Relaxed structures: F-43m InP(110) on Pnnm RuSb2(010)

3 cells of InP(110) on 4 of RuSb2(010), with [001] along [100]; the film is strained by +2.5% and +1.2% in the plane and −1.1% along its normal. The learned potential PET-MAD placed the film on the substrate, for up to three pairs of terminations. DFT then relaxed up to 6 Å on each side of the interface, with the rest of the substrate held and the rest of the film rigid, and the same atoms of each slab alone.

The interface (33 In, 33 P, 28 Ru and 56 Sb atoms), relaxed in r2SCAN+rVV10:
150
Lattice="0 5.9599 0 -12.8049 0 0 0 0 57.6" pbc="T T F"
Sb -11.205 4.1 6.59
Sb -8.004 4.1 6.59
Sb -4.803 4.1 6.59
Sb -1.602 4.1 6.59
Ru -9.602 5.875 7.729
Ru -6.401 5.875 7.729
Ru -3.2 5.875 7.729
Ru 0.001 5.875 7.729
Sb -11.202 1.877 8.505
Sb -8 1.877 8.505
Sb -4.799 1.877 8.505
Sb -1.598 1.877 8.505
Sb -9.605 4.862 10.033
Sb -6.404 4.862 10.033
Sb -3.203 4.862 10.033
Sb -0.002 4.862 10.033
Ru -11.207 2.97 10.947
Ru -8.006 2.97 10.947
Ru -4.805 2.97 10.947
Ru -1.604 2.97 10.947
Sb -9.604 1.085 11.899
Sb -6.403 1.085 11.899
Sb -3.201 1.085 11.899
Sb 0 1.085 11.899
Sb -11.204 4.065 13.351
Sb -8.003 4.065 13.351
Sb -4.802 4.065 13.351
Sb -1.601 4.065 13.351
Ru -9.604 0 14.299
Ru -6.403 0 14.299
Ru -3.201 0 14.299
Ru 0 0 14.299
Sb -11.204 1.895 15.247
Sb -8.003 1.895 15.247
Sb -4.802 1.895 15.247
Sb -1.601 1.895 15.247
Sb -9.604 4.875 16.7
Sb -6.403 4.875 16.7
Sb -3.201 4.875 16.7
Sb 0 4.875 16.7
Ru -11.204 2.98 17.648
Ru -8.003 2.98 17.648
Ru -4.802 2.98 17.648
Ru -1.601 2.98 17.648
Sb -9.604 1.085 18.595
Sb -6.403 1.085 18.595
Sb -3.201 1.085 18.595
Sb 0 1.085 18.595
Sb -11.204 4.065 20.048
Sb -8.003 4.065 20.048
Sb -4.802 4.065 20.048
Sb -1.601 4.065 20.048
Ru -9.604 0 20.996
Ru -6.403 0 20.996
Ru -3.201 0 20.996
Ru 0 0 20.996
Sb -11.204 1.895 21.944
Sb -8.003 1.895 21.944
Sb -4.802 1.895 21.944
Sb -1.601 1.895 21.944
Sb -9.604 4.875 23.396
Sb -6.403 4.875 23.396
Sb -3.201 4.875 23.396
Sb 0 4.875 23.396
Ru -8.015 2.978 24.33
Ru -4.789 2.98 24.331
Ru -11.211 2.994 24.352
Ru -1.595 2.994 24.353
Sb -9.61 1.085 25.302
Sb -6.402 1.097 25.259
Sb -3.194 1.087 25.305
Sb -0.001 1.089 25.323
Sb -11.184 4.122 26.749
Sb -7.988 4.057 26.711
Sb -4.815 4.071 26.709
Sb -1.617 4.124 26.753
Ru -6.411 0.045 27.562
Ru -9.47 0.036 27.708
Ru -3.328 0.045 27.723
Ru -12.8 0.052 27.788
Sb -11.124 1.917 28.542
Sb -1.667 1.921 28.55
Sb -7.942 1.934 28.63
Sb -4.877 1.94 28.606
P -8.686 5.26 30.034
P -12.77 5.256 30.141
P -4.014 5.266 30.056
In -6.336 4.015 30.41
In -10.727 3.804 30.641
In -1.995 3.8 30.661
In -8.495 0.807 32.181
In -4.216 0.807 32.196
In -12.759 0.738 32.286
P -6.356 2.296 32.336
P -10.637 2.179 32.538
P -2.073 2.174 32.553
P -8.463 5.263 34.334
P -4.252 5.258 34.34
In -6.36 3.762 34.435
P -12.757 5.206 34.395
In -10.592 3.805 34.487
In -2.117 3.809 34.493
In -12.759 0.768 36.473
In -8.491 0.768 36.473
In -4.223 0.768 36.473
P -10.625 2.224 36.473
P -6.357 2.224 36.473
P -2.088 2.224 36.473
In -10.625 3.748 38.531
In -6.357 3.748 38.531
In -2.088 3.748 38.531
P -12.759 5.204 38.531
P -8.491 5.204 38.531
P -4.223 5.204 38.531
In -12.759 0.768 40.589
In -8.491 0.768 40.589
In -4.223 0.768 40.589
P -10.625 2.224 40.589
P -6.357 2.224 40.589
P -2.088 2.224 40.589
In -10.625 3.748 42.646
In -6.357 3.748 42.646
In -2.088 3.748 42.646
P -12.759 5.204 42.646
P -8.491 5.204 42.646
P -4.223 5.204 42.646
In -12.759 0.768 44.704
In -8.491 0.768 44.704
In -4.223 0.768 44.704
P -10.625 2.224 44.704
P -6.357 2.224 44.704
P -2.088 2.224 44.704
In -10.622 3.765 46.728
In -6.354 3.765 46.728
In -2.086 3.765 46.728
P -12.758 5.233 46.784
P -8.489 5.233 46.784
P -4.221 5.233 46.784
P -10.623 2.225 48.806
P -6.355 2.225 48.806
P -2.086 2.225 48.806
In -12.756 0.783 48.888
In -8.487 0.783 48.888
In -4.219 0.783 48.888
In -10.628 4.161 50.425
In -6.36 4.161 50.425
In -2.092 4.161 50.425
P -12.762 5.367 51.065
P -8.494 5.367 51.065
P -4.225 5.367 51.065

The strained slab of F-43m InP(110) alone (33 In and 33 P atoms), relaxed in r2SCAN+rVV10:
66
Lattice="0 5.9599 0 -12.8049 0 0 0 0 34.56" pbc="T T F"
P -12.756 5.352 6.792
P -8.488 5.353 6.792
P -4.22 5.353 6.792
In -10.622 4.148 7.439
In -6.353 4.148 7.439
In -2.085 4.148 7.439
In -12.757 0.754 8.967
In -8.488 0.754 8.967
In -4.22 0.753 8.968
P -10.622 2.204 9.06
P -6.354 2.205 9.06
P -2.086 2.205 9.059
In -10.625 3.744 11.133
In -6.356 3.744 11.133
In -2.088 3.744 11.133
P -12.759 5.211 11.085
P -8.491 5.211 11.085
P -4.222 5.211 11.085
In -12.761 0.746 13.164
In -8.493 0.746 13.164
In -4.225 0.746 13.164
P -10.627 2.203 13.164
P -6.359 2.203 13.164
P -2.091 2.203 13.164
In -10.627 3.726 15.222
In -6.359 3.726 15.222
In -2.09 3.726 15.222
P -12.761 5.183 15.222
P -8.493 5.183 15.222
P -4.225 5.183 15.222
In -12.761 0.746 17.28
In -8.493 0.746 17.28
In -4.225 0.746 17.28
P -10.627 2.203 17.28
P -6.359 2.203 17.28
P -2.091 2.203 17.28
In -10.627 3.726 19.337
In -6.359 3.726 19.337
In -2.09 3.726 19.337
P -12.761 5.183 19.338
P -8.493 5.183 19.338
P -4.225 5.183 19.338
In -12.761 0.746 21.395
In -8.493 0.746 21.395
In -4.225 0.746 21.395
P -10.627 2.203 21.395
P -6.359 2.203 21.395
P -2.091 2.203 21.395
In -10.625 3.744 23.419
In -6.356 3.744 23.419
In -2.088 3.744 23.419
P -12.76 5.212 23.475
P -8.491 5.212 23.475
P -4.223 5.212 23.475
P -10.625 2.204 25.497
P -6.357 2.204 25.497
P -2.088 2.204 25.497
In -12.758 0.762 25.579
In -8.489 0.762 25.579
In -4.221 0.762 25.579
In -10.63 4.14 27.116
In -6.362 4.14 27.116
In -2.094 4.14 27.116
P -12.764 5.346 27.756
P -8.496 5.346 27.756
P -4.227 5.346 27.756
